Relaxed structures from a DFT study of P on Ga's site in GaP (F-43m)

They can include metastable forms, forms that only their symmetry keeps from distorting, and reference structures, such as a clean host or a free molecule. Many lattices were held, and may come from another functional. Learned potentials proposed many of the starting structures, and made any amorphous part.

A supercell with the defect (107 Ga and 109 P atoms), relaxed in r2SCAN:
216
Lattice="0 0 16.3558 0 16.3559 0 -16.3559 0 0" pbc="T T T"
Ga -5.464 0.01 0.01
Ga -8.182 2.727 0.001
Ga -2.769 2.769 0.008
Ga -10.92 5.437 -0.001
Ga -5.47 5.47 0.007
Ga -0.009 5.465 0.01
Ga -8.182 8.182 0.001
Ga -2.727 8.182 0.001
Ga -5.437 10.92 -0.001
P -0.706 0.706 0.708
P -14.965 12.276 1.328
P -12.276 14.965 1.328
P -15.044 1.365 1.363
P -9.544 1.36 1.36
P -4.108 1.372 1.371
P -12.3 4.058 1.357
P -6.825 4.094 1.366
P -1.371 4.108 1.371
P -14.992 6.82 1.363
P -9.551 6.809 1.359
P -4.095 6.825 1.365
P -12.265 9.542 1.358
P -1.36 9.544 1.36
P -6.809 9.551 1.359
P -9.542 12.265 1.358
P -4.058 12.3 1.357
P -6.82 14.992 1.363
P -1.364 15.045 1.363
Ga -8.182 0.001 2.727
Ga -10.912 2.719 2.719
Ga -5.467 2.733 2.733
Ga -13.634 5.453 2.725
Ga -8.187 5.454 2.728
Ga -2.733 5.467 2.733
Ga -10.905 8.179 2.723
Ga -5.454 8.187 2.728
Ga -0.001 8.182 2.727
Ga -13.63 10.911 2.713
Ga -8.179 10.906 2.723
Ga -2.719 10.912 2.719
Ga -16.296 13.635 2.7
Ga -10.911 13.63 2.713
Ga -5.453 13.634 2.726
Ga -13.635 16.295 2.7
Ga -2.77 0.008 2.769
Ga -0.009 2.77 2.769
P -12.301 1.358 4.059
P -6.825 1.365 4.094
P -1.372 1.372 4.107
P -14.988 4.119 4.119
P -9.554 4.086 4.086
P -4.092 4.091 4.092
P -12.268 6.815 4.084
P -6.817 6.817 4.088
P -1.365 6.825 4.095
P -14.992 9.55 4.082
P -9.54 9.54 4.085
P -4.086 9.553 4.086
P -12.266 12.266 4.083
P -6.815 12.268 4.084
P -1.358 12.3 4.059
P -14.995 14.995 4.105
P -9.55 14.992 4.082
P -4.119 14.989 4.119
Ga -10.92 0 5.437
Ga -13.633 8.18 5.447
Ga -10.903 10.903 5.447
Ga 0.001 10.92 5.437
Ga -8.18 13.633 5.447
Ga -5.47 0.007 5.47
Ga -0.01 0.01 5.464
Ga -13.634 2.726 5.453
Ga -8.187 2.728 5.454
Ga -2.733 2.733 5.467
Ga -10.909 5.452 5.452
Ga -5.454 5.454 5.454
Ga -0.007 5.47 5.47
Ga -8.179 8.179 5.451
Ga -2.728 8.186 5.454
Ga -5.452 10.909 5.452
Ga -13.623 13.623 5.456
Ga -2.726 13.634 5.454
P -14.992 1.364 6.82
P -9.551 1.36 6.809
P -4.094 1.365 6.825
P -12.268 4.084 6.815
P -6.817 4.088 6.817
P -1.365 4.094 6.825
P -14.991 6.824 6.824
P -9.541 6.812 6.813
P -4.088 6.816 6.817
P -12.265 9.538 6.809
P -6.813 9.541 6.813
P -1.36 9.551 6.809
P -14.993 12.267 6.814
P -9.537 12.265 6.808
P -4.084 12.268 6.815
P -12.267 14.993 6.814
P -6.824 14.992 6.824
P -1.364 14.992 6.82
Ga -8.182 0 8.183
Ga -2.727 0.001 8.183
Ga -10.905 2.723 8.179
Ga -5.454 2.728 8.187
Ga -0.001 2.727 8.183
Ga -13.633 5.447 8.18
Ga -8.179 5.451 8.179
Ga -2.728 5.454 8.187
Ga -10.904 8.176 8.176
Ga -5.451 8.179 8.179
Ga 0 8.182 8.183
Ga -13.628 10.899 8.173
Ga -8.176 10.904 8.176
Ga -2.723 10.905 8.179
Ga -16.352 13.631 8.182
Ga -10.899 13.628 8.173
Ga -5.447 13.633 8.18
Ga -13.63 16.353 8.182
P -12.264 1.359 9.541
P -1.36 1.36 9.544
P -14.992 4.082 9.55
P -9.54 4.085 9.54
P -12.265 6.809 9.538
P -6.813 6.812 9.541
P -14.991 9.54 9.54
P -9.537 9.536 9.537
P -4.085 9.54 9.54
P -12.26 12.26 9.529
P -6.809 12.265 9.538
P -1.359 12.264 9.541
P -14.989 14.989 9.546
P -9.54 14.991 9.54
P -4.082 14.992 9.55
P -6.808 1.36 9.552
P -4.086 4.086 9.554
P -1.36 6.808 9.552
Ga -16.354 -0.001 10.911
Ga -5.436 -0.001 10.92
Ga -13.629 2.713 10.91
Ga -8.179 2.723 10.905
Ga -2.718 2.718 10.913
Ga -10.903 5.448 10.903
Ga 0.001 5.436 10.92
Ga -5.452 5.452 10.909
Ga -13.628 8.174 10.899
Ga -8.176 8.176 10.904
Ga -2.723 8.178 10.905
Ga -16.347 10.906 10.906
Ga -10.9 10.9 10.9
Ga -5.448 10.903 10.903
Ga -13.618 13.618 10.902
Ga -8.173 13.628 10.899
Ga -2.713 13.629 10.91
Ga -10.906 16.347 10.906
P -14.963 1.329 12.276
P -9.541 1.359 12.264
P -4.058 1.357 12.302
P -12.265 4.084 12.266
P -6.815 4.084 12.268
P -1.357 4.058 12.301
P -14.993 6.814 12.267
P -9.538 6.809 12.265
P -4.085 6.815 12.268
P -12.261 9.53 12.26
P -6.809 9.538 12.265
P -1.359 9.541 12.264
P -14.981 12.259 12.258
P -9.53 12.261 12.26
P -4.084 12.266 12.266
P -12.259 14.982 12.258
P -6.814 14.994 12.267
P -1.329 14.964 12.275
Ga -16.293 2.7 13.635
Ga -10.91 2.713 13.629
Ga -5.453 2.726 13.634
Ga -8.18 5.448 13.633
Ga -13.622 5.456 13.622
Ga -2.726 5.453 13.634
Ga -16.352 8.182 13.63
Ga -10.899 8.174 13.628
Ga -5.448 8.18 13.633
Ga -13.619 10.903 13.619
Ga -8.174 10.899 13.628
Ga -2.713 10.91 13.629
Ga -10.903 13.619 13.618
Ga -5.456 13.623 13.623
Ga -2.7 16.294 13.635
Ga -8.182 16.353 13.63
Ga -16.251 13.671 13.671
Ga -13.671 16.251 13.671
P -12.275 1.328 14.963
P -6.82 1.364 14.992
P -1.36 1.36 15.046
P -14.994 4.105 14.995
P -9.549 4.082 14.992
P -4.118 4.118 14.989
P -12.267 6.814 14.993
P -6.824 6.823 14.992
P -1.364 6.82 14.992
P -14.989 9.546 14.989
P -9.54 9.54 14.991
P -4.082 9.549 14.992
P -12.26 12.26 14.981
P -6.814 12.267 14.993
P -1.328 12.275 14.963
P -9.546 14.989 14.989
P -4.104 14.994 14.995
P -15.092 15.092 15.088
Ga -13.673 13.673 16.25
Ga -13.633 2.7 16.294
Ga -10.906 10.907 16.347
Ga -2.7 13.633 16.294
Ga -10.91 -0.002 16.354
Ga -13.63 8.183 16.352
Ga 0.002 10.911 16.354
Ga -8.183 13.631 16.352
